Relaxed point defects in Ga2SnO4 (Ama2)

Each is one defect in a periodic cell, named by the atoms that it adds and removes. Nearby atoms may have rearranged, and its site needn't be the most stable one. Unless it was free, the lattice is the bulk crystal's, which may come from another functional.

One interstitial Ni atom (Ga16NiO32Sn8, charge +2, atomic moments summing to 1.9 μB), loosely relaxed in r2SCAN:
57
Lattice="8.4559 0 -5.1618 -8.4559 0 -5.1618 0 9.5676 -5.1618" pbc="T T T"
O 0.413 9.448 -14.864
Sn -2.226 9.099 -12.992
Ga 0.441 6.462 -12.896
O -3.598 7.579 -12.157
O -0.627 7.776 -12.175
O 0.364 4.781 -12.118
O 2.113 6.764 -12.077
Sn 2.111 5.303 -10.597
Ga -0.451 8.002 -10.355
Ga 4.684 7.989 -10.353
Ga 0.466 1.584 -10.341
Sn -2.053 4.314 -10.266
Ga -3.863 7.894 -10.34
O -4.638 9.434 -9.704
O -4.765 6.47 -9.567
O 0.599 6.649 -9.645
O 3.634 6.634 -9.645
O -2.161 7.924 -9.568
O 6.395 7.925 -9.566
O -0.709 2.777 -9.55
O -3.68 3.049 -9.534
O 2.126 1.986 -9.426
Ni 2.091 3.78 -8.535
Sn 2.119 0.238 -7.976
Ga 0.521 6.415 -7.824
Ga 3.704 6.396 -7.824
Sn -2.012 9.103 -7.833
Ga -0.528 3.028 -7.715
Ga 4.75 3.018 -7.72
Ga -3.924 3.227 -7.701
Ga -4.672 6.455 -7.734
O 3.677 4.535 -7.569
O 0.531 4.559 -7.548
O 0.508 1.723 -6.963
O 3.74 1.695 -6.959
O -4.809 1.778 -6.985
O -2.175 3.316 -6.959
O 6.398 3.316 -6.96
O -4.604 4.772 -6.959
O -0.622 7.605 -6.996
O -3.598 7.765 -7.012
O 2.115 6.65 -6.863
Sn 2.107 5.193 -5.279
Ga -4.678 1.572 -5.179
Ga -0.36 7.909 -5.177
Ga 0.444 1.643 -5.127
Ga 3.801 1.628 -5.123
Sn -2.176 4.308 -5.099
O 0.01 0.019 -4.389
O 4.221 0.002 -4.38
O -3.491 2.75 -4.386
O -0.533 3.061 -4.374
O 0.542 6.483 -4.405
O 2.122 1.795 -4.322
Sn 2.112 0.36 -2.759
Ga -0.308 3.232 -2.538
O 0.587 1.788 -1.825

One interstitial Ni atom (Ga16NiO32Sn8, charge +4, atomic moments summing to 1.8 μB), loosely relaxed in r2SCAN:
57
Lattice="8.4559 0 -5.1618 -8.4559 0 -5.1618 0 9.5676 -5.1618" pbc="T T T"
O 0.437 9.394 -14.884
Ga 0.442 6.448 -12.857
Sn -2.148 9.091 -12.887
O 2.119 6.838 -12.071
O -3.593 7.603 -12.129
O -0.604 7.764 -12.1
O 0.517 4.74 -12.045
Sn 2.132 5.383 -10.619
Ga 0.424 1.527 -10.382
Sn -2.045 4.313 -10.27
Ga -3.815 7.937 -10.308
Ga -0.343 8.019 -10.282
Ga 4.581 8.05 -10.283
O -4.679 9.448 -9.709
O -0.775 2.703 -9.614
O 0.64 6.566 -9.622
O 3.582 6.614 -9.612
O -2.084 8.097 -9.57
O 6.317 8.067 -9.565
O 2.061 2.043 -9.504
O -3.702 3.087 -9.533
O -4.697 6.492 -9.526
O 0.407 9.554 -9.538
Ni 2.224 3.74 -8.566
Sn 2.09 0.2 -8.041
Ga -0.543 2.987 -7.79
Ga 4.813 3.041 -7.764
Ga 0.522 6.323 -7.781
Ga 3.71 6.412 -7.767
Ga -3.946 3.234 -7.694
O 0.61 4.457 -7.676
Ga -4.658 6.469 -7.7
Sn -2.033 9.06 -7.705
O 3.699 4.559 -7.592
O 0.413 1.638 -6.999
O -4.856 1.742 -7.037
O 3.762 1.741 -7.013
O -2.187 3.351 -7.007
O 6.453 3.363 -7.002
O -0.657 7.496 -6.971
O -4.694 4.767 -6.874
O -3.624 7.79 -6.94
O 2.102 6.688 -6.841
Ga -4.721 1.575 -5.206
Ga 0.443 1.692 -5.179
Ga 3.757 1.736 -5.19
Sn 2.142 5.248 -5.233
Ga -0.416 7.87 -5.155
Sn -2.163 4.329 -5.134
O -3.573 2.82 -4.452
O 3.839 0.029 -4.395
O 2.098 2.049 -4.356
O -0.565 3.038 -4.368
O 0.478 6.449 -4.357
Sn 2.125 0.525 -2.977
Ga -0.248 3.223 -2.543
O 0.617 1.706 -1.883

One interstitial Ni atom (Ga16NiO32Sn8), loosely relaxed in r2SCAN:
57
Lattice="8.4559 0 -5.1618 -8.4559 0 -5.1618 0 9.5676 -5.1618" pbc="T T T"
O -0.012 9.547 -14.801
Sn -2.093 9.145 -13.075
Ga 0.468 6.424 -12.832
O 0.008 4.782 -12.171
O -3.653 7.764 -12.184
O -0.596 7.777 -12.15
O 2.161 6.563 -12.068
Sn -2.502 4.516 -10.595
Sn 2.517 5.029 -10.607
Ga -3.789 7.967 -10.358
Ga 0.446 1.602 -10.331
Ga 4.67 7.925 -10.335
Ga -0.436 7.966 -10.324
Ni 0.011 4.777 -9.787
O 4.22 9.559 -9.654
O -3.669 2.998 -9.581
O -0.573 2.964 -9.606
O 3.681 6.548 -9.576
O -4.822 6.614 -9.636
O 0.571 6.598 -9.593
O 2.122 1.762 -9.523
O -2.116 7.817 -9.521
O 6.351 7.791 -9.528
Sn 2.081 0.465 -7.861
Sn -2.088 9.107 -7.853
Ga 4.674 3.099 -7.824
Ga -0.347 3.348 -7.758
Ga -4.669 6.468 -7.825
Ga -3.752 3.155 -7.737
Ga 0.353 6.237 -7.749
Ga 3.762 6.402 -7.732
O -4.316 4.797 -7.113
O 4.311 4.761 -7.095
O -4.793 1.795 -7.025
O 3.629 1.804 -7.009
O 0.605 1.898 -7.009
O -2.062 3.12 -6.973
O 2.07 6.445 -6.972
O -0.596 7.684 -7.002
O -3.618 7.755 -7.003
O 6.305 3.01 -6.917
O -0.003 4.792 -6.556
Sn -1.967 4.393 -5.277
Sn 1.976 5.178 -5.271
Ga -4.662 1.605 -5.197
Ga 3.79 1.63 -5.181
Ga 0.428 1.667 -5.186
Ga -0.419 7.905 -5.179
O -4.221 0.003 -4.462
O 0.031 0.023 -4.484
O -3.636 2.963 -4.474
O 2.113 1.781 -4.37
O -0.606 2.966 -4.354
O 0.612 6.603 -4.348
Sn 2.098 0.416 -2.764
Ga -0.456 3.144 -2.516
O 0.602 1.786 -1.834

One interstitial Ni atom (Ga16NiO32Sn8, charge -2), loosely relaxed in r2SCAN:
57
Lattice="8.4559 0 -5.1618 -8.4559 0 -5.1618 0 9.5676 -5.1618" pbc="T T T"
Ga 0.541 6.505 -12.96
Sn -2.1 9.07 -13.032
O 0.114 4.88 -12.188
O 2.266 6.403 -12.221
O -3.479 7.554 -12.193
O -0.516 7.8 -12.182
Sn 1.967 4.993 -10.643
Ga -4.028 8.339 -10.496
Sn -2.187 4.39 -10.287
Ga 4.568 7.915 -10.329
Ga -0.563 7.963 -10.33
Ga 0.411 1.665 -10.179
O -0.208 0.034 -9.72
O -4.981 6.931 -9.673
O 3.648 6.486 -9.624
O 0.444 6.566 -9.638
O 6.265 7.812 -9.573
O -2.301 8.044 -9.647
O 3.945 9.491 -9.554
O -3.487 2.898 -9.479
O -0.575 3.072 -9.454
O 2.066 1.748 -9.34
Sn -2.285 9.363 -7.988
Sn 2.229 9.52 -8.003
Ga -4.511 6.568 -7.913
Sn 2.382 0.379 -7.805
Ga 3.828 6.336 -7.796
Ga 0.397 6.405 -7.801
Ga 4.661 3.114 -7.689
Ga -0.45 3.157 -7.607
Ga -3.879 3.339 -7.618
O -3.437 5.157 -7.63
Ni -5.953 2.66 -7.123
O -0.667 7.731 -7.083
O 4.046 4.696 -7.015
O 0.032 4.811 -6.969
O 2.112 6.61 -7.016
O -3.752 8.009 -6.996
O 0.649 1.879 -6.88
O 6.35 3.109 -6.867
O 3.703 1.777 -6.82
O -2.132 2.963 -6.795
O -4.811 0.158 -6.41
Ga -4.807 1.737 -5.281
Sn 2.136 5.346 -5.317
Ga -0.539 7.964 -5.284
Sn -2.113 4.337 -5.215
Ga 0.469 1.676 -5.077
Ga 3.772 1.691 -4.979
O -0.074 0.037 -4.54
O 0.536 6.674 -4.465
O -3.641 2.978 -4.343
O -0.566 3.027 -4.304
O 2.108 1.873 -4.147
O -4.215 0.219 -3.982
Ga -0.435 3.24 -2.485
O 0.677 2.006 -1.659

One interstitial Ni atom (Ga16NiO32Sn8, charge -4), loosely relaxed in r2SCAN:
57
Lattice="8.4559 0 -5.1618 -8.4559 0 -5.1618 0 9.5676 -5.1618" pbc="T T T"
Sn -2.555 9.426 -13.043
Ga 0.381 6.532 -12.855
O -0.741 5.174 -12.508
O 2.116 6.349 -12.107
O -3.674 7.743 -12.09
O -0.396 8.021 -12.138
Ga 0.554 1.745 -10.511
Sn -2.158 4.351 -10.459
Sn 2.113 5.024 -10.372
Ga -0.556 7.936 -10.352
Ga 4.789 7.932 -10.356
Ga -3.894 8.092 -10.259
O 0.341 0.064 -9.596
O 3.782 6.598 -9.55
O -0.681 2.839 -9.542
O 0.44 6.594 -9.545
O -4.895 6.684 -9.549
O -2.209 7.922 -9.492
O 6.432 7.913 -9.488
O 2.111 1.988 -9.417
O -3.716 3.037 -9.444
Sn 2.111 0.407 -8.009
Sn 2.116 9.527 -7.973
Sn -1.711 9.399 -7.881
Ga -0.594 3.026 -7.72
Ga 4.821 3.032 -7.724
Ga 0.382 6.328 -7.725
Ga 3.844 6.33 -7.73
Ga -4.609 6.529 -7.699
Ga -4.075 3.384 -7.571
O -3.498 5.166 -7.344
O -4.662 0.891 -7.07
O -0.167 4.717 -7.055
O 4.399 4.723 -7.055
O -3.809 8.012 -6.985
O 0.532 1.813 -6.896
O 3.695 1.821 -6.899
O 6.482 2.904 -6.853
Ni -6.344 3.222 -6.873
O 2.113 6.386 -6.932
O -0.56 7.741 -6.925
O -2.253 2.9 -6.848
Ga -4.79 1.759 -5.369
Sn -2.068 4.347 -5.293
Ga 0.408 1.656 -5.07
Ga 3.816 1.663 -5.075
Sn 2.114 5.265 -5.138
Ga -0.342 8.086 -5.089
O -0.254 0.043 -4.425
O 4.489 0.048 -4.444
O -4.57 0.075 -4.449
O -3.556 2.851 -4.385
O 0.669 6.681 -4.384
O 2.114 1.514 -4.339
O -0.517 3.033 -4.285
Ga -0.155 3.393 -2.412
O 0.472 0.901 -1.888

One interstitial Ni atom (Ga16NiO32Sn8, charge -3, atomic moments summing to 0.5 μB), loosely relaxed in r2SCAN:
57
Lattice="8.4559 0 -5.1618 -8.4559 0 -5.1618 0 9.5676 -5.1618" pbc="T T T"
Sn -2.151 9.045 -12.979
Ga 0.53 6.553 -12.916
O 0.036 4.933 -12.174
O 2.243 6.459 -12.18
O -3.388 7.383 -12.148
O -0.501 7.86 -12.143
Sn 2.011 4.836 -10.752
Ga -3.951 8.209 -10.439
Sn -2.18 4.409 -10.344
Ga 4.561 7.922 -10.293
Ga -0.524 8.02 -10.287
Ga 0.402 1.69 -10.212
O -0.226 0.069 -9.744
O 3.669 6.477 -9.61
O 0.45 6.62 -9.624
O -4.919 6.813 -9.626
O 6.267 7.811 -9.556
O -2.261 8.012 -9.579
O -3.514 2.953 -9.514
O -0.595 3.09 -9.48
O 3.997 9.538 -9.548
O 2.075 1.693 -9.394
Sn -2.305 9.363 -7.948
Sn 2.363 0.356 -7.819
Ga 4.629 3.1 -7.754
Ga 3.808 6.311 -7.788
Ga -4.524 6.527 -7.833
Ga 0.426 6.453 -7.807
Ga -0.461 3.195 -7.634
Ga -3.908 3.295 -7.634
O -3.461 5.124 -7.424
Ni -5.966 2.567 -7.162
O 3.956 4.64 -7.052
O -0.658 7.755 -7.06
O -0.007 4.856 -6.988
O 2.118 6.627 -6.963
O -3.748 7.986 -6.96
O 3.716 1.746 -6.863
O 0.639 1.915 -6.921
O 6.312 3.148 -6.918
O -2.137 2.955 -6.826
O -4.5 0.029 -6.398
Ga -4.782 1.622 -5.336
Sn -2.192 4.398 -5.295
Sn 2.093 5.319 -5.299
Ga -0.542 7.983 -5.264
Ga 0.457 1.73 -5.108
Ga 3.768 1.717 -5.021
O -0.161 0.132 -4.535
O -3.659 2.927 -4.405
O -0.569 3.098 -4.355
O 0.551 6.714 -4.427
O 2.103 1.953 -4.255
O -4.252 0.131 -3.926
Sn 2.366 0.076 -2.743
Ga -0.47 3.306 -2.543
O 0.594 2.088 -1.676

One interstitial Ni atom (Ga16NiO32Sn8, charge -1, atomic moments summing to 1 μB), loosely relaxed in r2SCAN:
57
Lattice="8.4559 0 -5.1618 -8.4559 0 -5.1618 0 9.5676 -5.1618" pbc="T T T"
O -0.02 9.482 -14.826
Sn -2.061 9.142 -13.107
Ga 0.479 6.432 -12.814
O -3.664 7.773 -12.193
O -0.591 7.794 -12.159
O 0.009 4.785 -12.147
O 2.181 6.585 -12.082
Sn 2.484 5.091 -10.565
Sn -2.463 4.454 -10.55
Ga -3.765 7.975 -10.365
Ga 0.383 1.563 -10.335
Ga 4.678 7.912 -10.345
Ga -0.377 8.009 -10.329
Ni 0.012 4.787 -9.785
O -0.697 2.862 -9.665
O -4.777 6.617 -9.65
O 0.702 6.712 -9.659
O 4.22 9.558 -9.703
O -3.683 2.992 -9.556
O 3.696 6.556 -9.554
O -2.078 7.851 -9.553
O 2.078 1.738 -9.546
O 6.359 7.764 -9.542
Sn 2.048 0.508 -7.843
Ga 4.666 3.117 -7.843
Ga -0.317 3.493 -7.806
Ga 0.327 6.083 -7.806
Ga -4.658 6.448 -7.85
Sn -2.051 9.063 -7.839
Ga -3.733 3.161 -7.705
Ga 3.742 6.394 -7.702
O -4.343 4.792 -7.104
O 4.344 4.767 -7.086
O -4.785 1.788 -7.03
O 3.607 1.838 -7.01
O 0.59 1.971 -7.036
O -2.033 3.194 -6.963
O 2.041 6.367 -6.963
O -0.582 7.606 -7.038
O -3.596 7.72 -7.01
O 6.289 2.989 -6.925
O -0.001 4.791 -6.274
Ga -4.694 1.597 -5.2
Ga 3.783 1.642 -5.184
Ga 0.418 1.731 -5.217
Sn -1.928 4.448 -5.239
Sn 1.933 5.116 -5.235
Ga -0.41 7.838 -5.217
O -4.231 0.001 -4.466
O 0.035 0.089 -4.498
O -3.677 2.95 -4.482
O 2.105 1.801 -4.38
O -0.632 2.963 -4.32
O 0.638 6.606 -4.318
Sn 2.063 0.415 -2.79
Ga -0.465 3.14 -2.494
O 0.599 1.774 -1.84

One interstitial Ni atom (Ga16NiO32Sn8, charge +1, atomic moments summing to 1 μB), loosely relaxed in r2SCAN:
57
Lattice="8.4559 0 -5.1618 -8.4559 0 -5.1618 0 9.5676 -5.1618" pbc="T T T"
O 0.408 9.437 -14.862
Sn -2.152 9.153 -12.994
Ga 0.437 6.417 -12.878
O -0.625 7.759 -12.158
O 0.23 4.748 -12.14
O -3.634 7.807 -12.137
O 2.103 6.702 -12.032
Sn 2.147 5.291 -10.498
Sn -2.143 4.33 -10.415
Ga 0.433 1.577 -10.346
Ga -3.833 7.962 -10.3
Ga -0.45 7.982 -10.338
Ga 4.701 7.989 -10.314
O -0.81 2.707 -9.582
O 3.699 6.611 -9.57
O 0.638 6.685 -9.605
O -4.485 9.538 -9.62
O 2.115 1.931 -9.454
O -3.723 3.061 -9.545
O -4.787 6.561 -9.541
O -2.142 7.87 -9.516
O 6.409 7.917 -9.53
Ni 1.773 3.686 -8.662
Sn 2.139 0.296 -7.957
Ga -0.562 3.027 -7.777
Ga 0.542 6.406 -7.794
Sn -2.004 9.091 -7.807
Ga -3.907 3.23 -7.714
Ga 4.637 3.184 -7.719
Ga 3.802 6.445 -7.737
Ga -4.684 6.464 -7.71
O 0.451 4.576 -7.474
O 0.5 1.728 -7
O -4.804 1.788 -6.981
O 3.625 1.826 -6.985
O 6.363 3.107 -6.968
O -4.529 4.785 -6.96
O 4.256 4.83 -6.98
O -0.604 7.601 -6.967
O -3.6 7.757 -6.972
O -2.181 3.248 -6.941
O 2.15 6.63 -6.867
Sn 2.213 5.181 -5.3
Ga -4.67 1.645 -5.162
Ga 0.421 1.644 -5.163
Ga 3.769 1.658 -5.157
Sn -2.142 4.355 -5.151
Ga -0.343 7.882 -5.148
O -0.041 0.033 -4.418
O 4.231 0.038 -4.435
O -3.593 2.949 -4.39
O -0.574 3.03 -4.398
O 0.582 6.478 -4.384
O 2.093 1.786 -4.34
Sn 2.116 0.389 -2.752
Ga -0.375 3.177 -2.555
O 0.599 1.775 -1.834

One interstitial Ni atom (Ga16NiO32Sn8, charge +3, atomic moments summing to 2.7 μB), loosely relaxed in r2SCAN:
57
Lattice="8.4559 0 -5.1618 -8.4559 0 -5.1618 0 9.5676 -5.1618" pbc="T T T"
O 0.428 9.423 -14.903
Sn -2.146 9.093 -12.873
Ga 0.444 6.444 -12.845
O 0.378 4.738 -12.119
O -3.578 7.594 -12.122
O -0.589 7.791 -12.099
O 2.116 6.746 -12.032
Sn 2.123 5.279 -10.561
Ga 0.457 1.557 -10.387
Sn -2.023 4.314 -10.324
Ga -3.812 7.935 -10.309
Ga -0.349 8.029 -10.271
Ga 4.583 8.05 -10.271
O -4.655 9.46 -9.73
O -0.723 2.753 -9.616
O -3.657 3.047 -9.572
O 0.595 6.602 -9.597
O 3.629 6.633 -9.591
O -2.092 8.094 -9.557
O 6.324 8.087 -9.558
O 2.085 1.983 -9.46
O -4.715 6.52 -9.519
Ni 2.172 3.748 -8.508
Sn 2.107 0.181 -8.06
Ga -0.529 3.004 -7.782
Ga 4.779 3.039 -7.763
Ga 0.513 6.352 -7.778
Ga 3.717 6.402 -7.77
Ga -3.919 3.223 -7.745
Ga -4.666 6.458 -7.686
Sn -2.051 9.072 -7.698
O 0.572 4.492 -7.551
O 3.704 4.551 -7.496
O 0.444 1.647 -7.02
O 3.753 1.706 -7.027
O -4.856 1.753 -7.049
O -2.177 3.287 -7.008
O 6.427 3.284 -7.002
O -4.572 4.758 -6.951
O -0.665 7.526 -6.958
O -3.641 7.809 -6.939
O 2.107 6.697 -6.842
Ga -4.721 1.591 -5.216
Ga 0.451 1.697 -5.202
Ga 3.76 1.725 -5.207
Sn -2.193 4.326 -5.175
Sn 2.133 5.259 -5.228
Ga -0.415 7.893 -5.149
O -3.572 2.826 -4.45
O 0.395 0.01 -4.378
O 3.845 0.038 -4.388
O 2.105 2.053 -4.371
O -0.594 3.015 -4.409
O 0.491 6.49 -4.353
Sn 2.121 0.535 -2.978
Ga -0.29 3.212 -2.589
O 0.625 1.73 -1.893
